Relaxed structures: Fm-3m NaBr(100) on Pnnm In4Se3(010)

3 cells of NaBr(100) on 1 of In4Se3(010), with [011] along [001]; the film is strained by −1.0% and −1.9% in the plane and +0.8% along its normal. The learned potential PET-MAD placed the film on the substrate, for up to three pairs of terminations. DFT then relaxed up to 6 Å on each side of the interface, with the rest of the substrate held and the rest of the film rigid, and the same atoms of each slab alone.

The interface (21 Br, 24 In, 21 Na and 18 Se atoms), relaxed in r2SCAN+rVV10:
84
Lattice="4.0851 0 0 0 12.3722 0 0 0 60.48" pbc="T T F"
Se 4.082 8.149 7.198
In 4.083 11.017 7.566
In 2.038 7.889 8.827
Se 2.042 10.443 9.871
In 2.05 6.507 11.24
Se 2.051 1.744 11.724
In 4.084 10.434 11.7
Se 0.005 7.881 12.487
In 2.04 4.151 12.773
In 0.011 0.523 13.021
Se 0 4.319 14.527
In 2.043 7.49 14.883
Se 2.043 10.444 14.891
In 0 1.779 15.489
In 0 10.593 16.562
Se 2.043 1.928 17.16
In 2.043 4.882 17.168
Se 0 8.053 17.524
In 0 12.056 18.916
In 2.043 8.176 19.282
Se 0 4.465 19.555
Se 2.043 10.651 20.219
In 0 1.99 20.492
In 2.043 5.87 20.858
Se 2.043 1.867 22.249
Se 0 8.114 22.613
In 0 11.068 22.606
In 2.043 4.407 23.211
In 2.043 7.965 24.284
In 0 1.304 24.89
Se 0 4.258 24.882
Se 2.043 10.506 25.247
In 2.041 6.734 26.777
In 0 10.339 26.987
Se 2.04 1.774 27.287
Se 4.084 7.969 28.083
In 2.038 4.304 28.169
In 4.083 0.352 28.471
Se 4.081 4.296 29.983
In 4.079 1.71 30.871
In 2.036 4.722 32.394
Se 2.037 1.868 32.497
Br 4.07 4.024 35.289
Br 4.068 8.121 35.36
Br 4.069 12.193 35.439
Na 2.026 1.852 35.459
Na 2.026 6.126 35.541
Na 2.026 10.18 35.486
Br 2.023 1.935 38.383
Na 4.066 3.977 38.368
Br 2.023 6.037 38.405
Na 4.066 8.116 38.368
Br 2.023 10.157 38.417
Na 4.066 12.222 38.373
Na 2.022 1.917 41.358
Br 4.065 3.979 41.358
Na 2.022 6.041 41.358
Br 4.065 8.103 41.358
Na 2.022 10.165 41.358
Br 4.065 12.227 41.358
Br 2.022 1.917 44.326
Na 4.065 3.979 44.326
Br 2.022 6.041 44.326
Na 4.065 8.103 44.326
Br 2.022 10.165 44.326
Na 4.065 12.227 44.326
Na 2.022 1.917 47.294
Br 4.065 3.979 47.294
Na 2.022 6.041 47.294
Br 4.065 8.103 47.294
Na 2.022 10.165 47.294
Br 4.065 12.227 47.294
Br 2.024 1.914 50.242
Br 2.024 6.039 50.242
Br 2.024 10.163 50.242
Na 4.072 3.981 50.281
Na 4.072 8.105 50.281
Na 4.072 12.229 50.281
Na 2.026 1.914 53.155
Na 2.026 6.038 53.155
Na 2.026 10.162 53.155
Br 4.067 3.974 53.294
Br 4.067 8.098 53.294
Br 4.067 12.222 53.294

The strained slab of Fm-3m NaBr(100) alone (21 Br and 21 Na atoms), relaxed in r2SCAN+rVV10:
42
Lattice="4.0851 0 0 0 12.3722 0 0 0 32" pbc="T T F"
Br 4.072 3.966 7.042
Br 4.061 8.086 7.036
Br 4.072 12.213 7.037
Na 2.026 1.907 7.181
Na 2.027 6.027 7.178
Na 2.025 10.152 7.174
Na 4.063 3.966 10.046
Na 4.059 8.092 10.033
Na 4.058 12.216 10.034
Br 2.016 1.904 10.085
Br 2.021 6.026 10.085
Br 2.016 10.151 10.079
Na 2.017 1.906 13.028
Br 4.06 3.968 13.028
Na 2.017 6.03 13.028
Br 4.06 8.092 13.028
Na 2.017 10.155 13.028
Br 4.06 12.216 13.028
Br 2.017 1.906 15.996
Na 4.06 3.968 15.996
Br 2.017 6.03 15.996
Na 4.06 8.092 15.996
Br 2.017 10.155 15.996
Na 4.06 12.216 15.996
Na 2.017 1.906 18.964
Br 4.06 3.968 18.964
Na 2.017 6.03 18.964
Br 4.06 8.092 18.964
Na 2.017 10.155 18.964
Br 4.06 12.216 18.964
Br 2.018 1.904 21.912
Br 2.018 6.028 21.912
Br 2.018 10.152 21.912
Na 4.067 3.97 21.95
Na 4.067 8.094 21.95
Na 4.067 12.218 21.95
Na 2.02 1.903 24.825
Na 2.02 6.027 24.825
Na 2.02 10.151 24.825
Br 4.062 3.963 24.964
Br 4.062 8.087 24.964
Br 4.062 12.211 24.964
